Relaxed surfaces of SnTiO3 (R-3)

Miller indices refer to the conventional cell with roughly a = 5.1 Å, c = 20.8 Å. A slab's termination, or an adsorbate's site, needn't be the most stable one. Unless it was free, the lattice is the bulk crystal's, which may come from another functional.

A (0001) slab (12 O, 4 Sn and 4 Ti atoms), relaxed in r2SCAN:
20
Lattice="5.0755 0 0 -2.5377 4.3955 0 0 0 26.3059" pbc="T T F"
Sn 0 0 7.363
O -0.899 1.561 8.494
O 1.636 2.836 8.494
O -0.736 4.394 8.494
Ti 2.538 1.465 9.499
Ti 0 2.93 9.621
O 3.273 0.002 10.626
O 0.903 1.56 10.626
O 3.437 2.833 10.626
Sn 0 0 11.755
Sn 0 2.93 14.551
O 1.638 0.097 15.68
O 4.172 1.37 15.68
O 1.803 2.928 15.68
Ti 0 0 16.685
Ti 2.538 1.465 16.807
O 3.44 0.094 17.812
O 0.899 1.369 17.812
O 3.274 2.932 17.812
Sn 0 2.93 18.942
